Relaxed crystal structures

MgPNS2 (P42/mcm), relaxed in r2SCAN+rVV10:
{"group": "P4_2/mcm", "cell": {"a": 5.972, "c": 11.231}, "sites": [["Mg", "4e", 0, 0.5, 0.25], ["P", "4i", 0.1299, 0.1299, 0], ["N", "4j", 0.1466, 0.1466, 0.5], ["S", "8o", 0.2854, 0.2854, 0.1422]]}

MgPNS2 (Cmc21), relaxed in r2SCAN+rVV10:
{"group": "Cmc2_1", "cell": {"a": 6.611, "b": 12.16, "c": 4.973}, "sites": [["Mg", "4a", 0, 0.2109, 0.507], ["P", "4a", 0, 0.0618, -0.0228], ["N", "4a", 0, 0.0543, 0.3047], ["S", "8b", 0.252, 0.1422, 0.8377]]}

MgPNS2 (Pna21), relaxed in r2SCAN+rVV10:
{"group": "Pna2_1", "cell": {"a": 6.388, "b": 11.385, "c": 4.965}, "sites": [["Mg", "4a", 0.3851, 0.1032, 0.88], ["P", "4a", 0.1203, -0.0233, 0.4744], ["N", "4a", 0.0916, 0.0066, 0.797], ["S", "4a", 0.3613, 0.0902, 0.3779], ["S", "4a", 0.2547, 0.8164, 0.4078]]}

MgPNS2 (P21/c), relaxed in r2SCAN+rVV10:
{"group": "P2_1/c", "cell": {"a": 6.015, "b": 12.5, "c": 4.984, "beta": 110.68}, "sites": [["Mg", "4e", 0.301, 0.8713, 0.3751], ["P", "4e", -0.0402, 0.812, 0.7923], ["N", "4e", 0.9368, 0.7976, 0.1072], ["S", "4e", 0.3132, 0.8558, 0.8852], ["S", "4e", 0.7393, 0.9263, 0.5557]]}

MgPNS2 (R-3), relaxed in r2SCAN+rVV10:
{"group": "R-3", "cell": {"a": 12.905, "c": 14.356}, "sites": [["Mg", "18f", 0.2901, 0.231, 0.0766], ["P", "18f", 0.1243, -0.0025, 0.1612], ["N", "18f", 0.1206, 0.1196, 0.13], ["S", "18f", 0.163, -0.0121, 0.295], ["S", "18f", 0.2737, 0.0217, 0.0885]]}

MgPNS2 (P212121), relaxed in r2SCAN+rVV10:
{"group": "P2_12_12_1", "cell": {"a": 6.377, "b": 11.473, "c": 4.971}, "sites": [["Mg", "4a", 0.6363, 0.1055, 0.9559], ["P", "4a", 0.3696, 0.9759, 0.565], ["N", "4a", 0.3408, 0.0114, 0.8833], ["S", "4a", 0.6103, 0.0866, 0.4549], ["S", "4a", 0.5049, 0.8152, 0.5229]]}

MgPNS2 (P21/c), relaxed in r2SCAN+rVV10:
{"group": "P2_1/c", "cell": {"a": 6.287, "b": 4.959, "c": 11.876, "beta": 86.01}, "sites": [["Mg", "4e", 0.871, 0.9372, 0.8515], ["P", "4e", 0.6231, 0.5432, 0.7267], ["N", "4e", 0.5938, 0.8652, 0.7561], ["S", "4e", 0.851, 0.4379, 0.8367], ["S", "4e", 0.7682, 0.4695, 0.5711]]}

MgPNS2 (P21/c), relaxed in r2SCAN+rVV10:
{"group": "P2_1/c", "cell": {"a": 13.033, "b": 4.962, "c": 12.786, "beta": 119.38}, "sites": [["Mg", "4e", 0.1028, 0.7448, 0.9936], ["P", "4e", 0.9771, 0.3344, 0.7987], ["N", "4e", 0.0048, 0.6584, 0.7984], ["S", "4e", 0.0914, 0.2421, 0.9763], ["S", "4e", 0.8173, 0.2563, 0.7856], ["Mg", "4e", 0.6039, 0.2331, 0.1101], ["P", "4e", 0.4772, 0.8264, 0.1785], ["N", "4e", 0.5056, 0.1499, 0.2069], ["S", "4e", 0.5913, 0.7316, 0.1153], ["S", "4e", 0.3169, 0.755, 0.0312]]}

MgPNS2 (P-3), relaxed in r2SCAN+rVV10:
{"group": "P-3", "cell": {"a": 7.669, "c": 13.733}, "sites": [["Mg", "1a", 0, 0, 0], ["Mg", "1b", 0, 0, 0.5], ["Mg", "6g", 0.5366, 0.0284, 0.2715], ["P", "6g", 0.2106, 0.7984, 0.051], ["P", "2d", "2/3", "1/3", 0.4671], ["N", "2d", "1/3", "2/3", 0.0429], ["N", "6g", 0.9858, 0.6711, 0.0179], ["S", "6g", 0.1905, 0.8591, 0.1944], ["S", "2d", "2/3", "1/3", 0.1834], ["S", "6g", 0.3773, 0.1807, 0.405], ["S", "2d", "1/3", "2/3", 0.3863]]}

MgPNS2 (I-4), relaxed in r2SCAN+rVV10:
{"group": "I-4", "cell": {"a": 11.46, "c": 5.855}, "sites": [["Mg", "8g", 1.15, 0.1774, 0.4535], ["P", "8g", 0.1715, 0.0444, 0.0201], ["N", "8g", 0.0666, 0.1254, 0.1308], ["S", "8g", 0.2682, 0.0071, 0.3023], ["S", "8g", 0.2795, 0.133, 0.802]]}

MgPNS2 (P41), relaxed in r2SCAN+rVV10:
{"group": "P4_1", "cell": {"a": 8.415, "c": 6.508}, "sites": [["Mg", "4a", 0.3114, 0.0208, 0.414], ["P", "4a", 0.208, 0.0059, 0.9774], ["N", "4a", 0.1476, 0.0953, 0.1838], ["S", "4a", 0.4218, 0.9155, 0.0741], ["S", "4a", 0.2334, 0.1675, 0.7426]]}

MgPNS2 (I41cd), relaxed in r2SCAN+rVV10:
{"group": "I4_1cd", "cell": {"a": 14.769, "c": 6.456}, "sites": [["Mg", "16b", 0.9216, 0.1807, 0.414], ["P", "16b", 0.8554, 0.1967, 0.9829], ["N", "16b", 0.8491, 0.2575, 0.1908], ["S", "16b", 0.9433, 0.096, 0.0609], ["S", "16b", 0.9126, 0.2743, 0.7497]]}

MgPNS2 (I41/a), relaxed in r2SCAN+rVV10:
{"group": "I4_1/a", "origin": 2, "cell": {"a": 15.326, "c": 6.466}, "sites": [["Mg", "16f", 0.428, 0.4773, 0.2294], ["P", "16f", 0.3611, 0.4745, 0.8024], ["N", "16f", 0.3391, 0.5296, 0.0078], ["S", "16f", 0.4662, 0.4008, 0.8785], ["S", "16f", 0.3997, 0.5601, 0.5685]]}

MgPNS2 (R-3), relaxed in r2SCAN+rVV10:
{"group": "R-3", "cell": {"a": 16.6, "c": 6.964}, "sites": [["Mg", "18f", 0.237, 0.1443, 0.3217], ["P", "18f", 0.1263, 0.9412, 0.0769], ["N", "18f", 0.159, 0.0506, 0.0969], ["S", "18f", 0.0813, 0.8773, 0.3373], ["S", "18f", 0.2392, 0.9319, -0.0167]]}
